Relaxed crystal structures

LuBiTe2S (R3m), relaxed in r2SCAN+D4:
{"group": "R3m", "cell": {"a": 4.167, "c": 29.95}, "sites": [["Bi", "3a", 0, 0, 0.3937], ["Lu", "3a", 0, 0, 0.61], ["Te", "3a", 0, 0, 0.7864], ["Te", "3a", 0, 0, 0.2199], ["S", "3a", 0, 0, -0.0078]]}

BiTeF (P3m1), relaxed in r2SCAN+D4:
{"group": "P3m1", "cell": {"a": 4.201, "c": 4.932}, "sites": [["Bi", "1a", 0, 0, 0], ["Te", "1b", "1/3", "2/3", 0.3593], ["F", "1c", "2/3", "1/3", 0.8524]]}

LaBiO2Te (P3m1), relaxed in r2SCAN+D4:
{"group": "P3m1", "cell": {"a": 4.096, "c": 7.482}, "sites": [["Te", "1a", 0, 0, 0], ["Bi", "1b", "1/3", "2/3", 0.279], ["O", "1b", "1/3", "2/3", 0.607], ["La", "1c", "2/3", "1/3", 0.6779], ["O", "1c", "2/3", "1/3", 0.3678]]}

LaBiO2Te (I4mm), relaxed in r2SCAN+D4:
{"group": "I4mm", "cell": {"a": 4.056, "c": 12.809}, "sites": [["La", "2a", 0, 0, 0], ["Bi", "2a", 0, 0, 0.3117], ["O", "4b", 0, 0.5, 0.4], ["Te", "2a", 0, 0, 0.6514]]}

AgBiTe2 (R-3m), relaxed in r2SCAN+D4:
{"group": "R-3m", "cell": {"a": 4.387, "c": 21.001}, "sites": [["Ag", "3a", 0, 0, 0], ["Bi", "3b", 0, 0, 0.5], ["Te", "6c", 0, 0, 0.2557]]}
